Relaxed crystal structures

Tl2HgSiS4 (I-42m), relaxed in r2SCAN:
{"group": "I-42m", "cell": {"a": 7.805, "c": 6.563}, "sites": [["Tl", "4c", 0, 0.5, 0], ["Hg", "2b", 0, 0, 0.5], ["Si", "2a", 0, 0, 0], ["S", "8i", 0.1543, 0.1543, 0.1995]]}

Ag2Hg2SiS5 (C2), relaxed in r2SCAN:
{"group": "C2", "cell": {"a": 12.893, "b": 5.778, "c": 9.099, "beta": 136.81}, "sites": [["Si", "2a", 0, 0, 0], ["S", "2b", 0, 0.2667, 0.5], ["Ag", "4c", 0.3975, -0.0149, 0.1756], ["Hg", "4c", 0.2106, 0.0266, 0.6308], ["S", "4c", 0.1841, 0.1975, 0.1053], ["S", "4c", 0.0772, 0.7893, 0.2593]]}

Ag2Hg2SiSeS4 (C2), relaxed in r2SCAN:
{"group": "C2", "cell": {"a": 13.022, "b": 5.807, "c": 9.178, "beta": 136.72}, "sites": [["Si", "2a", 0, 0, 0], ["Se", "2b", 0, 0.2812, 0.5], ["Ag", "4c", 0.3884, -0.0026, 0.1561], ["Hg", "4c", 0.2136, 0.0255, 0.6322], ["S", "4c", 0.1831, 0.1972, 0.1068], ["S", "4c", 0.0756, 0.7915, 0.2567]]}

Ag2Hg2SiS5 (P-4), relaxed in r2SCAN:
{"group": "P-4", "cell": {"a": 8.938, "c": 5.788}, "sites": [["Si", "1a", 0, 0, 0], ["Si", "1d", 0.5, 0.5, 0.5], ["S", "2g", 0, 0.5, 0.7784], ["Ag", "4h", 0.219, 0.3929, 0.9997], ["Hg", "4h", 0.3004, 0.1208, 0.445], ["S", "4h", 0.0641, 0.1867, 0.2112], ["S", "4h", 0.5794, 0.6789, 0.7123]]}

Ag2Hg2SiSeS4 (P21), relaxed in r2SCAN:
{"group": "P2_1", "cell": {"a": 6.988, "b": 6.643, "c": 10.763, "beta": 108.78}, "sites": [["Ag", "2a", 0.32, 0, 0], ["Si", "2a", 0.9219, -0.0135, 0.196], ["Hg", "2a", 0.5376, 1.0055, 0.4003], ["Ag", "2a", 0.0773, -0.0198, 0.5789], ["Hg", "2a", 0.7772, -0.0187, 0.8217], ["S", "2a", 0.9082, 0.3077, 0.2029], ["S", "2a", 0.687, 0.882, 0.0264], ["S", "2a", 0.2091, 0.8783, 0.1938], ["S", "2a", 0.8575, 0.8582, 0.3606], ["Se", "2a", 0.5338, 0.3969, 0.3867]]}

Ag2Hg2SiSeS4 (P21), no spin, relaxed in r2SCAN:
{"group": "P2_1", "cell": {"a": 6.97, "b": 6.677, "c": 10.75, "beta": 108.99}, "sites": [["Hg", "2a", 0.287, 0, 0.0105], ["Si", "2a", 0.9134, -0.0264, 0.2], ["Hg", "2a", 0.5096, 1.0882, 0.4803], ["Ag", "2a", 0.0333, 0.0073, 0.5765], ["Ag", "2a", 0.8, -0.0077, 0.8273], ["S", "2a", 0.9074, 0.295, 0.2001], ["S", "2a", 0.6809, 0.8766, 0.0222], ["S", "2a", 0.2085, 0.8679, 0.2088], ["S", "2a", 0.8387, 0.859, 0.361], ["Se", "2a", 0.5559, 0.3759, 0.3507]]}

AgHg2AuSiSeS4 (P21), relaxed in r2SCAN:
{"group": "P2_1", "cell": {"a": 7.112, "b": 6.67, "c": 10.8, "beta": 109.02}, "sites": [["Au", "2a", 0.2545, 0, 0.0486], ["Si", "2a", 0.9178, -0.1023, 0.2035], ["Hg", "2a", 0.5706, 0.9394, 0.4192], ["Ag", "2a", 0.1008, -0.1136, 0.5849], ["Hg", "2a", 0.8135, -0.1149, 0.8364], ["S", "2a", 0.89, 0.2146, 0.2027], ["S", "2a", 0.6774, 0.8039, 0.034], ["S", "2a", 0.2017, 0.7815, 0.2027], ["S", "2a", 0.864, 0.7701, 0.3708], ["Se", "2a", 0.5123, 0.3195, 0.3764]]}

Ag2Hg2SiTeS4 (P21), relaxed in r2SCAN:
{"group": "P2_1", "cell": {"a": 7.086, "b": 6.718, "c": 10.898, "beta": 108.52}, "sites": [["Ag", "2a", 0.3217, 0, -0.0038], ["Si", "2a", 0.9243, 0.9823, 0.195], ["Hg", "2a", 0.5321, -0.0193, 0.3858], ["Ag", "2a", 0.0597, 0.9814, 0.5825], ["Hg", "2a", 0.783, 0.9742, 0.8293], ["S", "2a", 0.9092, 0.3006, 0.1998], ["S", "2a", 0.6877, 0.8782, 0.0307], ["S", "2a", 0.2022, 0.8716, 0.1842], ["S", "2a", 0.8679, 0.8552, 0.3602], ["Te", "2a", 0.5401, 0.3918, 0.3855]]}

Pb4SiS5 (P1), relaxed in r2SCAN:
{"group": "P1", "cell": {"a": 7.807, "b": 6.47, "c": 6.051, "alpha": 71.7, "beta": 73.06, "gamma": 92.33}, "sites": [["Si", "1a", 0.084, 0.972, 0.042], ["Pb", "1a", 0.7497, 0.9014, 0.9244], ["Pb", "1a", 0.2177, 0.6215, 0.6555], ["Pb", "1a", 0.8649, 0.4017, 0.3877], ["Pb", "1a", 0.4279, 0.2244, 0.2618], ["S", "1a", 0.1988, 0.6616, 0.1282], ["S", "1a", 0.3264, 0.2036, 0.7855], ["S", "1a", 0.0441, 1.039, 0.3825], ["S", "1a", 0.7928, 0.4753, 0.9701], ["S", "1a", 0.5654, 0.845, 0.4119]]}

Pb4GeS5 (P1), no spin, relaxed in r2SCAN:
{"group": "P1", "cell": {"a": 7.422, "b": 7.172, "c": 5.947, "alpha": 65.94, "beta": 65.37, "gamma": 81.16}, "sites": [["Ge", "1a", 0.084, 0.972, 0.042], ["Pb", "1a", 0.6612, 0.7789, 0.8174], ["Pb", "1a", 0.2441, 0.579, 0.6385], ["Pb", "1a", 0.8535, 0.3875, 0.4226], ["Pb", "1a", 0.4574, 0.1692, 0.2386], ["S", "1a", 0.2201, 0.6123, 0.1301], ["S", "1a", 0.4063, 0.1691, 0.7617], ["S", "1a", 0.0421, 0.9856, 0.4593], ["S", "1a", 0.8245, 0.3876, 0.9298], ["S", "1a", 0.6231, 0.7768, 0.3432]]}

Ag2Hg2SiSeS4 (P1), relaxed in r2SCAN:
{"group": "P1", "cell": {"a": 7.144, "b": 6.981, "c": 5.752, "alpha": 64.74, "beta": 66.05, "gamma": 82.02}, "sites": [["Si", "1a", 0, 0, 0], ["S", "1a", 0.5107, 0.4672, 0.2711], ["Ag", "1a", 0.6041, 0.135, 0.6238], ["Ag", "1a", 0.4269, 0.8239, 0.278], ["Hg", "1a", 0.7966, 0.6146, 0.8171], ["Hg", "1a", 0.1924, 0.3973, 0.2438], ["S", "1a", 0.2493, 0.1144, 0.0209], ["S", "1a", 0.7369, 0.8816, 0.3792], ["S", "1a", 0.8884, 0.248, 0.7114], ["Se", "1a", 0.1278, 0.7417, 0.829]]}

PtSiS (Pca21), relaxed in PBEsol:
{"group": "Pca2_1", "cell": {"a": 5.761, "b": 5.828, "c": 5.715}, "sites": [["Pt", "4a", 0.009, 0.2428, 0], ["Si", "4a", 0.6099, 0.8687, 0.6119], ["S", "4a", 0.388, 0.6399, 0.3946]]}
